Relaxed structures: P63mc InN(0001)B on F-43m BeSe(111)A

4 cells of InN(0001)B on 4 of BeSe(111)A, with [2-1-10] along [10-1]; the film is strained by +3.0% and +3.0% in the plane and −2.5% along its normal. The learned potential PET-MAD placed the film on the substrate, for up to three pairs of terminations. DFT then relaxed up to 6 Å on each side of the interface, with the rest of the substrate held and the rest of the film rigid, and the same atoms of each slab alone.

The interface (32 Be, 32 In, 32 N and 32 Se atoms), relaxed in r2SCAN+rVV10:
128
Lattice="7.291 0 0 3.6455 6.3142 0 0 0 60.48" pbc="T T F"
Se 1.846 1.063 7.735
Se 5.451 1.058 7.729
Se 3.643 4.186 7.729
Be 3.651 2.104 8.597
Be 7.292 1.642 8.657
Be 5.066 5.489 8.656
Be 9.51 5.487 8.654
Se 3.647 2.105 10.831
Se 7.293 2.123 10.806
Se 5.487 5.253 10.807
Se 9.098 5.252 10.803
Be 0 0 11.559
Be 3.647 0.022 11.554
Be 1.843 3.148 11.554
Be 5.451 3.147 11.554
Se 0 0 13.781
Se 3.646 0 13.781
Se 1.823 3.157 13.781
Se 5.468 3.157 13.781
Be 1.823 1.052 14.525
Be 5.468 1.052 14.525
Be 3.646 4.209 14.525
Be 7.291 4.209 14.525
Se 1.823 1.052 16.758
Se 5.468 1.052 16.758
Se 3.646 4.209 16.758
Se 7.291 4.209 16.758
Be 3.646 2.105 17.502
Be 7.291 2.105 17.502
Be 5.468 5.262 17.502
Be 9.114 5.262 17.502
Se 3.646 2.105 19.734
Se 7.291 2.105 19.734
Se 5.468 5.262 19.734
Se 9.114 5.262 19.734
Be 0 0 20.478
Be 3.646 0 20.478
Be 1.823 3.157 20.478
Be 5.468 3.157 20.478
Se 0 0 22.711
Se 3.646 0 22.711
Se 1.823 3.157 22.711
Se 5.468 3.157 22.711
Be 1.823 1.052 23.455
Be 5.468 1.052 23.455
Be 3.646 4.209 23.455
Be 7.291 4.209 23.455
Se 7.29 4.208 25.645
Se 1.826 1.053 25.694
Se 5.463 1.053 25.694
Se 3.645 4.203 25.694
Be 7.29 2.128 26.407
Be 5.489 5.247 26.406
Be 9.091 5.247 26.406
Be 3.644 2.103 26.466
Se 7.289 2.159 28.624
Se 5.516 5.23 28.623
Se 9.062 5.23 28.623
Se 3.643 2.102 28.723
Be 3.644 6.311 28.994
Be 3.643 0.024 29.592
Be 1.844 3.14 29.592
Be 5.442 3.14 29.592
Se 3.643 6.311 31.175
N 5.479 3.161 31.27
N 9.099 3.161 31.27
N 7.289 6.296 31.27
In 7.289 4.206 31.935
In 2.034 1.172 32.048
In 5.252 1.172 32.048
In 3.643 3.959 32.048
N 7.289 4.206 34.133
N 1.842 1.061 34.196
N 5.444 1.061 34.196
N 3.643 4.181 34.195
In 5.485 3.164 34.833
In 9.093 3.164 34.833
In 3.643 6.311 34.792
In 7.289 6.289 34.833
N 1.821 3.154 36.986
N 5.466 3.154 36.986
N 3.644 6.311 36.986
N 7.289 6.311 36.986
In 1.82 1.049 37.601
In 5.466 1.049 37.601
In 3.643 4.206 37.601
In 7.289 4.206 37.601
N 1.819 1.049 39.777
N 5.465 1.049 39.777
N 3.642 4.206 39.777
N 7.288 4.206 39.777
In 1.82 3.154 40.392
In 5.466 3.154 40.392
In 3.643 6.311 40.392
In 7.288 6.311 40.392
N 1.821 3.154 42.568
N 5.466 3.154 42.568
N 3.644 6.311 42.568
N 7.289 6.311 42.568
In 1.82 1.049 43.183
In 5.466 1.049 43.183
In 3.643 4.206 43.183
In 7.289 4.206 43.183
N 1.819 1.049 45.359
N 5.465 1.049 45.359
N 3.642 4.206 45.359
N 7.288 4.206 45.359
In 1.82 3.154 45.974
In 5.466 3.154 45.974
In 3.643 6.311 45.974
In 7.288 6.311 45.974
N 3.645 6.313 48.144
N 5.499 3.175 48.157
N 9.077 3.175 48.156
N 7.288 6.272 48.156
In 1.848 1.065 48.674
In 5.44 1.064 48.673
In 3.643 4.178 48.673
In 7.288 4.208 48.96
N 1.781 1.029 50.833
N 5.505 1.03 50.829
N 3.643 4.256 50.832
In 7.288 0 51.069
N 7.288 4.208 51.253
In 3.645 0.199 51.687
In 1.995 3.057 51.688
In 5.297 3.058 51.686
N 3.648 2.105 52.784

The strained slab of P63mc InN(0001)B alone (32 In and 32 N atoms), relaxed in r2SCAN+rVV10:
64
Lattice="7.291 0 0 3.6455 6.3142 0 0 0 34.56" pbc="T T F"
N 5.494 3.166 6.692
N 9.076 3.165 6.694
N 7.285 6.268 6.697
In 7.285 4.2 7.131
In 2.012 1.155 7.154
In 5.267 1.157 7.153
In 3.64 3.972 7.154
N 1.798 1.033 9.322
N 5.485 1.033 9.321
N 3.642 4.225 9.321
N 7.287 4.202 9.362
In 5.486 3.162 9.904
In 9.088 3.162 9.904
In 3.642 6.306 9.931
In 7.287 6.282 9.903
N 1.821 3.152 12.092
N 5.466 3.152 12.092
N 3.644 6.309 12.092
N 7.289 6.309 12.092
In 1.82 1.047 12.707
In 5.466 1.047 12.707
In 3.643 4.204 12.707
In 7.289 4.204 12.707
N 1.819 1.047 14.884
N 5.465 1.047 14.884
N 3.642 4.204 14.884
N 7.288 4.204 14.884
In 1.82 3.152 15.499
In 5.466 3.152 15.499
In 3.643 6.309 15.499
In 7.288 6.309 15.499
N 1.821 3.152 17.675
N 5.466 3.152 17.675
N 3.644 6.309 17.675
N 7.289 6.309 17.675
In 1.82 1.047 18.289
In 5.466 1.047 18.289
In 3.643 4.204 18.289
In 7.289 4.204 18.289
N 1.819 1.047 20.466
N 5.465 1.047 20.466
N 3.642 4.204 20.466
N 7.288 4.204 20.466
In 1.82 3.152 21.081
In 5.466 3.152 21.081
In 3.643 6.309 21.081
In 7.288 6.309 21.081
N 5.499 3.173 23.263
N 9.078 3.173 23.262
N 3.645 6.311 23.25
N 7.288 6.271 23.262
In 1.848 1.064 23.78
In 5.44 1.062 23.779
In 3.643 4.176 23.78
In 7.289 4.206 24.067
N 1.781 1.027 25.939
N 5.505 1.028 25.935
N 3.643 4.254 25.938
In 10.933 6.313 26.175
N 7.288 4.206 26.359
In 3.645 0.198 26.794
In 1.996 3.055 26.794
In 5.297 3.056 26.792
N 3.648 2.103 27.89

The interface (32 Be, 32 In, 32 N and 32 Se atoms), relaxed in r2SCAN+rVV10:
128
Lattice="7.291 0 0 3.6455 6.3142 0 0 0 57.6" pbc="T T F"
Be 1.828 3.153 7.033
Se 5.47 1.049 7.098
Se 1.827 1.054 7.131
Se 3.643 4.205 7.132
Se 7.3 4.203 7.131
Be 3.772 2.031 8.002
Be 7.172 2.031 7.998
Be 9.114 5.4 8.001
Be 5.473 5.257 8.072
Se 3.65 2.103 10.231
Se 7.291 2.102 10.228
Se 5.47 5.261 10.248
Se 9.116 5.264 10.231
Be 3.667 0.012 10.972
Be 7.273 0.012 10.973
Be 5.471 3.134 10.972
Be 1.823 3.156 10.966
Se 0 0 13.196
Se 3.646 0 13.196
Se 1.823 3.157 13.196
Se 5.468 3.157 13.196
Be 1.823 1.052 13.94
Be 5.468 1.052 13.94
Be 3.646 4.209 13.94
Be 7.291 4.209 13.94
Se 1.823 1.052 16.173
Se 5.468 1.052 16.173
Se 3.646 4.209 16.173
Se 7.291 4.209 16.173
Be 3.646 2.105 16.917
Be 7.291 2.105 16.917
Be 5.468 5.262 16.917
Be 9.114 5.262 16.917
Se 3.646 2.105 19.149
Se 7.291 2.105 19.149
Se 5.468 5.262 19.149
Se 9.114 5.262 19.149
Be 0 0 19.893
Be 3.646 0 19.893
Be 1.823 3.157 19.893
Be 5.468 3.157 19.893
Se 0 0 22.126
Se 3.646 0 22.126
Se 1.823 3.157 22.126
Se 5.468 3.157 22.126
Be 1.823 1.052 22.87
Be 5.468 1.052 22.87
Be 3.646 4.209 22.87
Be 7.291 4.209 22.87
Se 7.293 4.21 25.047
Se 1.83 1.056 25.113
Se 5.464 1.056 25.113
Se 3.647 4.204 25.113
Be 7.293 2.122 25.809
Be 5.484 5.255 25.809
Be 9.102 5.255 25.808
Be 3.647 2.106 25.91
Se 7.294 2.332 28.019
Se 5.666 5.152 28.019
Se 8.922 5.152 28.019
Se 3.649 2.107 28.14
In 0.003 0.002 28.906
Be 3.649 0.046 29.079
Be 1.864 3.138 29.079
Be 5.434 3.138 29.079
N 3.649 0.006 30.71
N 1.828 3.16 30.71
N 5.47 3.16 30.71
N 0.003 0.004 31.003
In 1.87 1.082 31.448
In 5.428 1.081 31.448
In 3.649 4.162 31.448
In 7.294 4.213 31.369
N 7.295 4.214 33.544
N 1.84 1.065 33.599
N 5.459 1.065 33.599
N 3.65 4.199 33.599
In 0.004 0.005 34.197
In 5.48 3.166 34.223
In 9.11 3.166 34.223
In 7.295 6.31 34.223
N 0.004 0.005 36.382
N 3.65 0.005 36.382
N 1.827 3.162 36.382
N 5.473 3.162 36.382
In 1.828 1.057 36.997
In 5.473 1.057 36.997
In 3.651 4.214 36.997
In 7.296 4.214 36.997
N 1.829 1.057 39.173
N 5.474 1.057 39.173
N 3.652 4.214 39.173
N 7.297 4.214 39.173
In 0.005 0.005 39.787
In 3.651 0.005 39.787
In 1.828 3.162 39.787
In 5.474 3.162 39.787
N 0.004 0.005 41.964
N 3.65 0.005 41.964
N 1.827 3.162 41.964
N 5.473 3.162 41.964
In 1.828 1.057 42.579
In 5.473 1.057 42.579
In 3.651 4.214 42.579
In 7.296 4.214 42.579
N 1.829 1.057 44.755
N 5.474 1.057 44.755
N 3.652 4.214 44.755
N 7.297 4.214 44.755
In 0.005 0.005 45.369
In 3.651 0.005 45.369
In 1.828 3.162 45.369
In 5.474 3.162 45.369
N 0.005 0.003 47.504
N 3.651 0.003 47.56
N 1.828 3.16 47.559
N 5.474 3.161 47.56
In 7.298 4.212 48.05
In 1.785 1.03 48.176
In 5.518 1.031 48.175
In 3.651 4.263 48.178
N 1.858 1.068 50.325
N 5.443 1.074 50.323
N 3.652 4.169 50.325
N 7.298 4.21 50.332
In 3.653 0.053 50.595
In 1.871 3.131 50.597
In 5.432 3.133 50.596

The strained slab of P63mc InN(0001)B alone (32 In and 32 N atoms), relaxed in r2SCAN+rVV10:
64
Lattice="7.291 0 0 3.6455 6.3142 0 0 0 35.84" pbc="T T F"
In 3.652 6.307 6.986
N 0.007 0.004 9.133
N 3.653 0.001 9.38
N 1.827 3.164 9.381
N 5.478 3.163 9.382
In 1.849 1.069 9.741
In 5.455 1.068 9.741
In 3.652 4.191 9.743
In 7.298 4.214 9.709
N 1.819 1.052 11.948
N 5.488 1.052 11.948
N 3.654 4.229 11.949
N 7.3 4.216 11.954
In 0.008 0.007 12.507
In 3.654 0.005 12.475
In 1.83 3.164 12.475
In 5.478 3.164 12.475
N 0.008 0.008 14.673
N 3.654 0.008 14.673
N 1.831 3.165 14.673
N 5.477 3.165 14.673
In 1.832 1.06 15.288
In 5.477 1.06 15.288
In 3.655 4.217 15.288
In 7.3 4.217 15.288
N 1.833 1.06 17.464
N 5.478 1.06 17.464
N 3.656 4.217 17.464
N 7.301 4.217 17.464
In 0.009 0.008 18.079
In 3.655 0.008 18.079
In 1.832 3.165 18.079
In 5.478 3.165 18.079
N 0.008 0.008 20.256
N 3.654 0.008 20.256
N 1.831 3.165 20.256
N 5.477 3.165 20.256
In 1.832 1.06 20.87
In 5.477 1.06 20.87
In 3.655 4.217 20.87
In 7.3 4.217 20.87
N 1.833 1.06 23.046
N 5.478 1.06 23.046
N 3.656 4.217 23.046
N 7.301 4.217 23.046
In 0.009 0.008 23.661
In 3.655 0.008 23.661
In 1.832 3.165 23.661
In 5.478 3.165 23.661
N 0.009 0.006 25.795
N 3.655 0.006 25.852
N 1.832 3.163 25.851
N 5.478 3.164 25.851
In 7.302 4.215 26.341
In 1.789 1.033 26.468
In 5.522 1.034 26.466
In 3.655 4.266 26.47
N 1.862 1.071 28.617
N 5.447 1.077 28.614
N 3.657 4.172 28.616
N 7.302 4.213 28.623
In 3.657 0.056 28.886
In 1.875 3.134 28.888
In 5.436 3.136 28.887

The interface (32 Be, 32 In, 32 N and 32 Se atoms), relaxed in r2SCAN+rVV10:
128
Lattice="7.291 0 0 3.6455 6.3142 0 0 0 60.48" pbc="T T F"
Be 1.828 3.153 7.889
Se 5.47 1.049 7.953
Se 1.827 1.054 7.987
Se 3.643 4.205 7.988
Se 7.3 4.203 7.987
Be 3.772 2.031 8.857
Be 7.172 2.031 8.854
Be 5.473 5.257 8.928
Be 9.114 5.4 8.857
Se 3.65 2.103 11.086
Se 7.291 2.102 11.083
Se 5.47 5.261 11.103
Se 9.116 5.264 11.087
Be 3.667 0.012 11.828
Be 7.273 0.012 11.828
Be 5.471 3.134 11.828
Be 1.823 3.156 11.821
Se 0 0 14.052
Se 3.646 0 14.052
Se 1.823 3.157 14.052
Se 5.468 3.157 14.052
Be 1.823 1.052 14.796
Be 5.468 1.052 14.796
Be 3.646 4.209 14.796
Be 7.291 4.209 14.796
Se 1.823 1.052 17.028
Se 5.468 1.052 17.028
Se 3.646 4.209 17.028
Se 7.291 4.209 17.028
Be 3.646 2.105 17.772
Be 7.291 2.105 17.772
Be 5.468 5.262 17.772
Be 9.114 5.262 17.772
Se 3.646 2.105 20.005
Se 7.291 2.105 20.005
Se 5.468 5.262 20.005
Se 9.114 5.262 20.005
Be 0 0 20.749
Be 3.646 0 20.749
Be 1.823 3.157 20.749
Be 5.468 3.157 20.749
Se 0 0 22.981
Se 3.646 0 22.981
Se 1.823 3.157 22.981
Se 5.468 3.157 22.981
Be 1.823 1.052 23.725
Be 5.468 1.052 23.725
Be 3.646 4.209 23.725
Be 7.291 4.209 23.725
Se 1.82 1.052 25.943
Se 5.467 1.051 25.944
Se 3.643 4.21 25.944
Se 7.288 4.209 25.941
Be 3.643 2.104 26.677
Be 7.289 2.101 26.704
Be 5.463 5.263 26.704
Be 9.113 5.263 26.702
Se 3.64 2.104 28.879
Se 7.287 2.118 28.9
Se 9.083 5.247 28.897
Se 5.475 5.256 28.899
Be 3.641 0.009 29.745
Be 1.826 3.153 29.745
Be 5.459 3.155 29.744
N 3.64 0.004 31.397
N 5.46 3.156 31.397
N 9.111 3.155 31.398
In 1.811 1.049 31.959
In 5.463 1.052 31.961
In 3.64 4.211 31.961
In 7.286 4.21 31.968
N 1.813 1.05 34.144
N 5.465 1.05 34.144
N 3.639 4.213 34.144
N 7.285 4.209 34.15
In 5.468 3.161 34.745
In 9.101 3.16 34.744
In 7.284 6.307 34.744
In 7.284 0 34.753
N 3.639 0 36.921
N 7.285 0 36.921
N 5.462 3.157 36.921
N 9.107 3.157 36.921
In 1.816 1.052 37.536
In 5.461 1.052 37.536
In 3.639 4.209 37.536
In 7.284 4.209 37.536
N 1.815 1.052 39.712
N 5.46 1.052 39.712
N 3.638 4.209 39.712
N 7.283 4.209 39.712
In 3.638 0 40.327
In 7.284 0 40.327
In 5.461 3.157 40.327
In 9.107 3.157 40.327
N 3.639 0 42.503
N 7.285 0 42.503
N 5.462 3.157 42.503
N 9.107 3.157 42.503
In 1.816 1.052 43.118
In 5.461 1.052 43.118
In 3.639 4.209 43.118
In 7.284 4.209 43.118
N 1.815 1.052 45.294
N 5.46 1.052 45.294
N 3.638 4.209 45.294
N 7.283 4.209 45.294
In 3.638 0 45.909
In 7.284 0 45.909
In 5.461 3.157 45.909
In 9.107 3.157 45.909
N 7.285 0.002 48.079
N 5.495 3.178 48.092
N 9.073 3.178 48.091
N 7.284 6.276 48.091
In 1.843 1.069 48.608
In 5.435 1.067 48.608
In 3.639 4.181 48.608
In 7.284 4.211 48.895
N 1.777 1.033 50.767
N 5.5 1.033 50.764
N 3.639 4.259 50.767
In 7.283 0.004 51.004
N 7.284 4.212 51.187
In 3.641 0.203 51.622
In 1.991 3.061 51.623
In 5.293 3.061 51.621
N 3.644 2.108 52.719
